Relaxed structures from a DFT study of the N vacancy at the threading mixed (a+c) dislocation in GaN (P63mc)

They can include metastable forms and reference structures, such as a clean host or a free molecule. Learned potentials proposed many of the starting structures, and made any amorphous part.

The defect in the dipole's cell (Ga336N335, charge +1), relaxed in r2SCAN:
671
Lattice="19.2073 -19.3712 2.4399 18.9034 19.3712 -3.2153 0 0 10.3674" pbc="T T T"
N 21.715 9.212 -1.772
N 16.969 11.988 -1.833
N 23.344 11.993 -1.79
N 20.18 11.981 -1.742
N 15.513 14.833 -1.75
N 18.748 14.765 -1.629
N 21.934 14.761 -1.623
Ga 28.041 7.446 -1.52
Ga 13.688 10.143 -1.508
Ga 15.299 7.281 -1.364
Ga 26.453 10.162 -1.378
N 20.639 17.536 -1.414
N 17.465 17.568 -1.412
Ga 15.365 12.934 -1.263
Ga 24.915 7.422 -1.209
Ga 16.906 10.109 -1.249
Ga 23.306 10.156 -1.178
Ga 24.945 12.915 -1.184
Ga 26.621 4.711 -1.143
Ga 18.553 7.345 -1.132
Ga 21.762 7.384 -1.086
Ga 20.125 10.128 -1.136
Ga 18.593 12.894 -1.101
Ga 21.787 12.905 -1.078
Ga 17.186 15.698 -0.956
Ga 20.336 4.61 -0.916
Ga 23.512 4.644 -0.95
Ga 20.38 15.673 -0.917
Ga 28.596 2.078 -0.818
Ga 25.461 1.906 -0.719
Ga 19.098 18.454 -0.692
Ga 35.342 0.98 -0.618
Ga 32.196 1.248 -0.621
Ga 19.138 1.822 -0.629
Ga 22.299 1.865 -0.647
Ga 27.379 -0.835 -0.412
N 32.564 4.78 -0.387
Ga 24.213 -0.884 -0.348
N 7.081 4.649 -0.274
Ga 12.849 0.539 -0.126
Ga 34.165 3.782 -0.121
N 10.355 4.582 -0.103
N 8.862 7.406 -0.053
Ga 9.883 0.844 0.034
Ga 6.736 0.916 0.045
Ga 3.574 0.923 0.06
N 10.524 10.219 0.122
Ga 29.514 -3.564 0.213
N 12.119 7.332 0.238
N 31.405 -4.425 0.282
Ga 16.786 -3.8 0.309
Ga 5.446 3.7 0.269
Ga 8.655 3.668 0.338
N 29.549 4.797 0.25
N 13.72 4.411 0.413
N 27.978 7.47 0.42
Ga 7.209 6.474 0.46
N 13.723 10.182 0.461
Ga 11.928 3.576 0.565
N 15.33 7.284 0.608
N 26.406 10.184 0.567
N 12.199 -4.773 0.718
Ga 31.186 4.092 0.706
Ga 10.427 6.416 0.652
N 24.891 7.417 0.736
N 16.921 10.121 0.715
N 15.378 12.961 0.7
Ga 15.394 -6.589 0.824
Ga 31.287 -6.343 0.846
N 26.594 4.688 0.798
N 18.567 7.33 0.831
N 20.118 10.134 0.82
N 23.28 10.167 0.772
N 24.896 12.948 0.765
N 10.641 -7.439 0.876
N 17.128 4.505 0.931
Ga 29.603 6.606 0.87
N 21.761 7.374 0.868
Ga 12.079 9.205 0.894
N 18.578 12.915 0.858
N 21.754 12.929 0.875
N 33.494 -1.68 1.04
N 20.362 4.58 1.043
N 23.522 4.621 1.001
Ga 13.673 6.288 1.032
N 17.136 15.722 1.001
N 20.331 15.705 1.038
N 28.648 2.006 1.129
Ga 28.018 9.274 1.051
Ga 13.701 12.051 1.13
N 7.552 -7.388 1.231
Ga 13.842 -4.065 1.178
N 25.492 1.872 1.236
Ga 15.283 9.169 1.215
Ga 12.274 -6.585 1.326
N 9.226 -4.665 1.263
Ga 33.162 -3.552 1.337
N 35.356 1.023 1.341
N 32.233 1.318 1.317
N 19.165 1.78 1.33
N 22.33 1.832 1.31
Ga 26.502 6.532 1.301
Ga 24.882 9.249 1.336
N 19.046 18.492 1.26
N 30.289 -0.564 1.362
N 16.009 1.639 1.352
Ga 28.194 3.836 1.387
Ga 16.956 6.397 1.413
Ga 18.518 9.195 1.419
Ga 16.946 11.974 1.384
Ga 23.346 11.992 1.444
Ga 10.691 -9.241 1.49
N 6.165 -4.607 1.498
N 27.373 -0.86 1.54
Ga 20.193 6.448 1.549
Ga 23.373 6.478 1.512
Ga 21.723 9.223 1.458
Ga 20.168 11.974 1.484
Ga 15.463 14.789 1.455
N 11.201 -1.983 1.561
N 21.075 -0.965 1.648
N 24.236 -0.925 1.604
Ga 15.603 3.51 1.589
Ga 18.718 14.742 1.589
Ga 21.913 14.746 1.605
N 8.061 -1.847 1.685
N 14.761 -1.362 1.701
N 17.899 -1.058 1.716
Ga 18.809 3.651 1.742
Ga 25.136 3.733 1.662
Ga 9.165 -6.504 1.774
Ga 10.83 -3.822 1.845
N 4.902 -1.83 1.767
Ga 35.154 -0.855 1.771
N 12.831 0.572 1.804
Ga 21.996 3.698 1.758
N 34.139 3.859 1.813
Ga 17.437 17.537 1.809
Ga 20.61 17.515 1.812
N 23.023 -3.71 1.925
N 26.232 -3.676 1.948
Ga 32.098 -0.598 1.872
Ga 27.149 1.031 1.938
N 19.867 -3.75 2.009
N 3.598 0.946 2.015
N 6.76 0.944 1.999
N 9.898 0.887 1.986
Ga 23.963 0.953 2.021
Ga 30.353 1.464 1.99
N 23.071 -14.72 2.127
Ga 7.771 -3.707 2.134
Ga 17.666 0.829 2.099
Ga 20.801 0.911 2.066
Ga 33.843 2.008 2.126
N 19.9 -14.72 2.194
N 21.619 -6.487 2.179
N 24.813 -6.457 2.158
N 16.766 -3.882 2.245
N 29.486 -3.553 2.151
Ga 14.652 0.578 2.249
N 5.472 3.726 2.227
N 21.63 -11.978 2.269
N 24.829 -11.961 2.255
N 23.268 -9.222 2.257
N 26.488 -9.187 2.322
N 28.056 -6.388 2.321
Ga 4.641 -3.69 2.262
Ga 25.871 -1.785 2.328
Ga 29.03 -1.658 2.301
N 8.687 3.706 2.3
N 16.779 -14.661 2.383
N 18.472 -11.97 2.428
N 20.091 -9.247 2.353
N 18.47 -6.539 2.363
Ga 19.547 -1.884 2.428
Ga 22.705 -1.837 2.361
Ga 12.878 -1.402 2.404
Ga 9.708 -1 2.386
N 7.235 6.497 2.42
Ga 19.616 -18.446 2.537
Ga 16.386 -2.036 2.527
Ga 3.357 -0.92 2.5
Ga 6.527 -0.927 2.456
N 11.961 3.604 2.524
N 31.065 3.753 2.516
N 16.934 -9.258 2.611
Ga 24.651 -4.581 2.639
N 10.463 6.44 2.619
Ga 21.478 -15.68 2.729
N 15.332 -11.938 2.745
Ga 21.48 -4.622 2.675
Ga 11.564 1.703 2.717
Ga 8.387 1.822 2.73
Ga 2.05 1.851 2.742
Ga 5.216 1.855 2.718
Ga 18.337 -15.674 2.841
Ga 23.23 -7.369 2.835
N 15.336 -6.561 2.763
N 31.337 -6.287 2.8
Ga 18.381 -4.685 2.848
Ga 27.91 -4.483 2.77
N 29.544 6.537 2.808
Ga 20.061 -12.918 2.941
Ga 23.223 -12.903 2.855
Ga 21.693 -10.152 2.934
Ga 24.872 -10.12 2.912
Ga 20.082 -7.411 2.942
Ga 26.435 -7.318 2.894
Ga 7.101 4.62 2.948
Ga 32.67 4.682 2.863
N 12.111 9.21 2.867
Ga 28.08 -10.108 3.048
N 13.784 -9.242 3.003
N 13.723 -3.777 2.995
N 13.731 6.305 3.01
N 27.969 9.242 2.992
Ga 18.548 -10.164 3.112
Ga 10.359 4.536 3.109
N 13.701 12.091 3.101
Ga 16.936 -12.887 3.173
N 12.201 -11.897 3.19
Ga 16.963 -7.441 3.226
Ga 29.665 -7.273 3.177
N 26.447 6.486 3.245
Ga 8.849 7.387 3.163
N 15.304 9.179 3.186
N 12.212 -6.527 3.266
Ga 15.312 -4.722 3.32
N 33.097 -3.557 3.287
N 28.095 3.741 3.325
N 24.852 9.231 3.283
Ga 10.483 10.205 3.335
Ga 15.41 -10.144 3.439
N 10.635 -9.207 3.431
N 16.976 6.382 3.378
Ga 12.077 7.301 3.446
N 18.526 9.195 3.38
N 21.713 9.214 3.411
N 16.956 11.996 3.351
N 20.175 11.983 3.442
N 23.342 11.994 3.394
N 15.479 14.839 3.425
Ga 31.326 -4.41 3.468
N 15.534 3.524 3.526
Ga 29.697 4.744 3.495
N 20.18 6.426 3.506
N 23.337 6.447 3.462
Ga 13.829 -12.802 3.586
N 25.066 3.682 3.608
Ga 13.753 4.419 3.647
N 18.739 14.766 3.55
N 21.931 14.762 3.559
Ga 13.836 -7.446 3.662
N 9.104 -6.462 3.718
N 35.106 -0.823 3.721
N 18.764 3.622 3.699
N 21.943 3.656 3.711
Ga 28.041 7.448 3.664
Ga 13.675 10.166 3.657
N 10.734 -3.737 3.78
N 32.072 -0.588 3.807
Ga 15.295 7.288 3.816
Ga 26.452 10.163 3.806
N 20.636 17.536 3.768
N 17.458 17.571 3.768
Ga 12.263 -10.108 3.86
N 27.07 0.986 3.898
N 30.281 1.341 3.93
Ga 16.9 10.114 3.931
Ga 15.347 12.944 3.913
Ga 12.347 -4.727 3.964
N 17.615 0.789 4.048
N 20.744 0.861 4.019
N 23.896 0.9 3.976
Ga 26.617 4.717 4.04
Ga 24.914 7.424 3.974
Ga 20.122 10.13 4.046
Ga 23.304 10.158 4.005
Ga 24.944 12.916 3.999
Ga 10.707 -7.417 4.12
N 7.702 -3.656 4.08
N 33.834 2.083 4.076
Ga 17.081 4.554 4.143
Ga 18.55 7.347 4.051
Ga 21.76 7.387 4.097
Ga 18.587 12.896 4.081
Ga 21.785 12.906 4.105
N 4.583 -3.65 4.213
N 28.925 -1.714 4.245
Ga 33.46 -1.728 4.246
N 14.613 0.551 4.181
Ga 23.508 4.648 4.233
Ga 17.179 15.702 4.212
N 22.646 -1.89 4.315
N 25.803 -1.84 4.283
N 12.822 -1.324 4.339
N 9.647 -0.947 4.345
Ga 20.333 4.612 4.267
Ga 20.377 15.673 4.263
N 19.492 -1.939 4.382
N 6.465 -0.879 4.411
Ga 28.585 2.089 4.355
N 19.633 -18.42 4.493
Ga 7.578 -7.386 4.473
Ga 9.255 -4.69 4.507
N 16.382 -2.115 4.477
N 3.301 -0.879 4.454
Ga 22.291 1.869 4.536
Ga 25.447 1.921 4.461
Ga 19.096 18.455 4.489
N 21.425 -4.665 4.627
N 24.61 -4.617 4.598
Ga 35.334 0.975 4.565
Ga 32.192 1.254 4.551
Ga 15.983 1.713 4.574
Ga 19.134 1.824 4.554
N 21.496 -15.658 4.683
Ga 6.158 -4.622 4.733
N 27.868 -4.529 4.737
Ga 30.299 -0.514 4.664
N 11.499 1.789 4.676
N 1.998 1.89 4.695
N 5.17 1.896 4.673
N 8.346 1.872 4.686
N 18.342 -15.644 4.79
N 23.235 -12.885 4.81
N 23.213 -7.384 4.79
N 18.302 -4.743 4.793
Ga 11.148 -2.071 4.794
Ga 24.193 -0.88 4.828
Ga 27.313 -0.775 4.789
N 32.567 4.782 4.799
N 20.055 -12.901 4.89
N 21.682 -10.149 4.885
N 24.883 -10.113 4.87
N 20.039 -7.431 4.89
N 26.444 -7.329 4.86
Ga 8.029 -1.881 4.911
Ga 14.73 -1.283 4.938
Ga 17.873 -0.996 4.938
Ga 21.041 -0.924 4.874
N 7.081 4.651 4.91
N 28.11 -10.1 5.015
Ga 4.873 -1.851 4.995
N 16.907 -12.866 5.115
N 18.515 -10.164 5.057
Ga 12.847 0.54 5.058
Ga 34.165 3.781 5.063
N 10.353 4.584 5.08
N 8.864 7.414 5.132
N 16.896 -7.473 5.169
N 29.706 -7.273 5.15
Ga 19.846 -3.71 5.241
Ga 22.982 -3.673 5.15
Ga 26.159 -3.616 5.156
Ga 9.882 0.844 5.218
Ga 3.571 0.923 5.243
Ga 6.734 0.916 5.228
Ga 18.096 -17.505 5.252
N 15.195 -4.814 5.258
N 10.529 10.241 5.309
Ga 19.953 -14.755 5.428
Ga 23.107 -14.747 5.357
N 15.355 -10.163 5.38
Ga 21.613 -6.461 5.411
Ga 24.787 -6.425 5.383
N 31.159 -4.324 5.436
N 29.549 4.799 5.434
N 12.117 7.333 5.421
N 13.761 -12.848 5.526
Ga 21.659 -11.989 5.502
Ga 24.838 -11.971 5.481
Ga 23.271 -9.213 5.486
Ga 26.471 -9.181 5.542
Ga 28.01 -6.355 5.524
Ga 16.784 -3.8 5.493
Ga 29.302 -3.407 5.47
Ga 5.446 3.701 5.452
Ga 8.654 3.669 5.521
Ga 16.854 -14.71 5.623
Ga 20.115 -9.239 5.59
N 13.762 -7.481 5.602
Ga 18.488 -6.511 5.604
N 13.716 4.412 5.594
Ga 7.211 6.478 5.644
N 27.978 7.47 5.604
N 13.735 10.158 5.633
Ga 18.523 -11.988 5.667
Ga 11.926 3.577 5.748
N 12.201 -10.139 5.799
Ga 10.426 6.417 5.836
N 15.332 7.277 5.789
N 26.406 10.184 5.75
Ga 16.981 -9.269 5.853
N 12.199 -4.772 5.902
Ga 31.186 4.092 5.884
N 24.892 7.417 5.92
N 16.924 10.116 5.898
N 24.899 12.948 5.948
N 15.397 12.96 5.888
Ga 15.398 -11.974 5.986
Ga 15.393 -6.589 6.008
Ga 31.252 -6.255 5.953
N 26.594 4.688 5.982
N 18.568 7.327 6.014
N 20.121 10.132 6.003
N 23.281 10.166 5.955
N 18.588 12.915 6.041
N 10.641 -7.438 6.06
N 17.128 4.503 6.113
Ga 29.604 6.607 6.054
N 21.761 7.373 6.051
Ga 12.08 9.203 6.077
N 21.759 12.929 6.058
Ga 13.841 -9.271 6.246
N 33.483 -1.663 6.21
N 20.361 4.58 6.227
N 23.521 4.622 6.184
Ga 13.673 6.286 6.216
Ga 28.018 9.274 6.235
N 17.195 15.731 6.175
N 20.35 15.707 6.219
N 28.646 2.003 6.307
Ga 13.757 11.979 6.318
Ga 12.27 -11.934 6.433
N 7.552 -7.388 6.415
N 9.225 -4.665 6.447
Ga 13.841 -4.065 6.362
N 25.486 1.879 6.421
Ga 15.295 9.152 6.4
N 19.059 18.496 6.443
Ga 12.273 -6.584 6.51
Ga 33.148 -3.522 6.493
N 35.352 1.024 6.524
N 32.223 1.314 6.495
N 16.008 1.637 6.535
N 19.163 1.779 6.513
N 22.325 1.834 6.493
Ga 26.503 6.532 6.485
Ga 24.883 9.248 6.52
N 30.284 -0.575 6.591
Ga 28.195 3.835 6.568
Ga 16.958 6.393 6.597
Ga 18.523 9.191 6.603
Ga 21.725 9.222 6.642
Ga 16.966 11.964 6.569
Ga 23.35 11.99 6.628
Ga 10.691 -9.24 6.674
N 6.163 -4.607 6.681
N 11.201 -1.983 6.744
N 27.315 -0.825 6.737
Ga 20.194 6.447 6.733
Ga 23.373 6.479 6.696
Ga 20.175 11.97 6.668
Ga 15.584 14.785 6.655
N 21.066 -0.964 6.831
N 24.212 -0.918 6.784
Ga 15.606 3.508 6.775
Ga 25.133 3.737 6.847
Ga 18.753 14.74 6.777
Ga 21.925 14.745 6.79
N 8.06 -1.847 6.868
N 14.759 -1.363 6.884
N 17.895 -1.058 6.899
Ga 18.81 3.65 6.926
Ga 21.995 3.699 6.942
Ga 9.165 -6.504 6.958
Ga 10.83 -3.822 7.028
N 4.9 -1.83 6.95
Ga 35.15 -0.853 6.95
N 12.83 0.572 6.987
N 34.136 3.855 6.997
Ga 17.46 17.543 6.998
Ga 20.621 17.516 6.997
N 23.006 -3.707 7.108
N 26.169 -3.655 7.124
Ga 32.1 -0.594 7.065
Ga 27.145 1.052 7.139
N 18.043 -17.46 7.205
N 19.86 -3.75 7.192
N 3.596 0.946 7.198
N 6.759 0.944 7.183
N 9.897 0.887 7.169
Ga 23.958 0.959 7.204
Ga 30.355 1.487 7.188
N 23.071 -14.718 7.312
N 24.814 -6.45 7.343
Ga 7.77 -3.706 7.317
Ga 17.665 0.828 7.283
Ga 20.798 0.911 7.25
Ga 33.837 2.004 7.309
N 19.899 -14.721 7.378
N 24.832 -11.955 7.439
N 23.27 -9.221 7.44
N 21.619 -6.487 7.363
N 16.763 -3.883 7.429
Ga 4.64 -3.69 7.444
Ga 28.956 -1.732 7.366
Ga 14.651 0.577 7.432
N 5.471 3.726 7.41
N 21.631 -11.978 7.453
N 20.091 -9.248 7.537
N 26.498 -9.169 7.507
N 18.469 -6.54 7.547
N 28.082 -6.328 7.495
Ga 22.692 -1.835 7.547
Ga 25.834 -1.764 7.518
N 8.686 3.705 7.484
N 16.779 -14.661 7.566
N 18.473 -11.971 7.612
Ga 19.541 -1.884 7.612
Ga 12.877 -1.402 7.588
Ga 9.707 -1 7.569
Ga 6.526 -0.927 7.639
N 7.235 6.497 7.604
Ga 19.61 -18.449 7.72
Ga 16.384 -2.037 7.711
Ga 3.356 -0.92 7.683
N 11.961 3.602 7.707
N 31.059 3.742 7.695
N 16.935 -9.258 7.795
Ga 24.618 -4.58 7.834
N 10.464 6.438 7.802
Ga 21.477 -15.68 7.913
N 15.333 -11.938 7.928
N 15.336 -6.561 7.947
Ga 21.47 -4.623 7.86
Ga 27.809 -4.436 7.912
Ga 11.564 1.702 7.901
Ga 8.387 1.822 7.913
Ga 2.049 1.851 7.925
Ga 5.216 1.855 7.901
Ga 18.336 -15.675 8.024
Ga 23.225 -12.901 8.038
Ga 23.231 -7.37 8.019
N 31.392 -6.299 7.951
Ga 18.377 -4.686 8.033
Ga 32.666 4.677 8.045
N 29.544 6.533 7.992
N 12.119 9.204 8.049
Ga 20.062 -12.918 8.124
Ga 21.695 -10.152 8.118
Ga 24.877 -10.112 8.095
Ga 20.082 -7.412 8.126
Ga 26.442 -7.3 8.076
Ga 7.101 4.62 8.131
Ga 28.086 -10.098 8.232
N 13.784 -9.242 8.186
N 13.723 -3.778 8.179
N 13.733 6.301 8.194
N 27.97 9.24 8.176
Ga 18.549 -10.164 8.296
Ga 10.359 4.534 8.293
Ga 8.85 7.385 8.347
N 13.731 12.054 8.287
Ga 16.936 -12.887 8.357
N 12.202 -11.897 8.374
Ga 16.963 -7.442 8.41
Ga 29.689 -7.249 8.363
N 12.212 -6.527 8.449
N 26.448 6.482 8.429
N 15.314 9.167 8.371
Ga 15.311 -4.723 8.505
N 33.245 -3.533 8.452
N 28.097 3.73 8.509
N 24.854 9.229 8.466
Ga 10.489 10.193 8.518
Ga 15.411 -10.144 8.623
N 10.635 -9.208 8.615
N 16.98 6.378 8.563
N 23.34 6.444 8.646
Ga 12.079 7.297 8.631
N 18.531 9.191 8.563
N 15.537 3.522 8.711
Ga 29.695 4.74 8.679
N 20.182 6.424 8.69
Ga 13.829 -12.801 8.771
Ga 13.836 -7.446 8.846
N 25.072 3.673 8.794
Ga 13.755 4.416 8.832
N 9.105 -6.462 8.901
Ga 31.835 -4.692 8.864
N 35.13 -0.819 8.903
N 18.767 3.62 8.884
N 21.947 3.653 8.896
Ga 12.264 -10.108 9.044
N 10.734 -3.737 8.964
N 32.105 -0.596 8.995
Ga 12.348 -4.728 9.148
N 27.096 0.96 9.098
N 30.289 1.323 9.117
N 17.619 0.788 9.233
N 20.75 0.86 9.203
N 23.906 0.895 9.16
Ga 10.708 -7.417 9.304
N 7.704 -3.656 9.263
N 29.011 -1.846 9.349
N 33.835 2.08 9.259
Ga 17.084 4.552 9.329
N 4.59 -3.649 9.395
N 14.615 0.55 9.365
N 22.661 -1.89 9.502
N 25.829 -1.848 9.473
Ga 33.503 -1.712 9.457
N 12.824 -1.325 9.523
N 9.649 -0.947 9.529
N 19.499 -1.939 9.567
N 3.307 -0.878 9.637
N 6.468 -0.879 9.595
N 19.631 -18.42 9.676
Ga 7.58 -7.387 9.656
Ga 9.257 -4.69 9.691
N 16.385 -2.115 9.661
N 21.435 -4.663 9.812
N 24.637 -4.615 9.791
Ga 30.316 -0.556 9.796
Ga 15.985 1.711 9.759
N 21.495 -15.657 9.866
Ga 6.162 -4.622 9.917
N 27.943 -4.526 9.882
N 11.501 1.789 9.859
N 2.001 1.891 9.879
N 5.172 1.896 9.856
N 8.347 1.872 9.87
N 18.34 -15.644 9.973
N 23.235 -12.884 9.993
N 23.219 -7.383 9.973
N 26.457 -7.324 10.038
N 18.307 -4.742 9.977
Ga 11.149 -2.071 9.978
N 20.055 -12.901 10.074
N 21.683 -10.148 10.069
N 24.886 -10.111 10.053
N 20.042 -7.43 10.073
Ga 8.031 -1.881 10.095
Ga 14.732 -1.283 10.123
Ga 17.877 -0.997 10.122
Ga 21.05 -0.925 10.059
N 18.515 -10.164 10.241
N 28.113 -10.1 10.197
Ga 4.877 -1.851 10.179
N 16.906 -12.867 10.299
N 29.731 -7.273 10.332
Ga 22.996 -3.673 10.339
Ga 18.094 -17.505 10.435
N 16.897 -7.473 10.353
N 15.197 -4.814 10.442
Ga 19.852 -3.71 10.426
Ga 26.201 -3.619 10.359
Ga 23.107 -14.747 10.54
Ga 19.952 -14.755 10.612
N 15.355 -10.164 10.564
Ga 21.617 -6.461 10.595
Ga 24.795 -6.427 10.57
N 13.759 -12.852 10.71
Ga 21.659 -11.989 10.686
Ga 24.839 -11.97 10.664
Ga 23.273 -9.212 10.671
Ga 26.474 -9.182 10.728
Ga 28.026 -6.37 10.722
Ga 16.852 -14.712 10.807
Ga 20.116 -9.239 10.774
N 13.762 -7.482 10.786
Ga 18.49 -6.511 10.788
Ga 18.523 -11.989 10.851
N 12.201 -10.141 10.983
Ga 16.981 -9.269 11.037
Ga 15.397 -11.976 11.17
Ga 13.841 -9.272 11.43
Ga 12.27 -11.936 11.617
N 18.048 -17.458 12.388
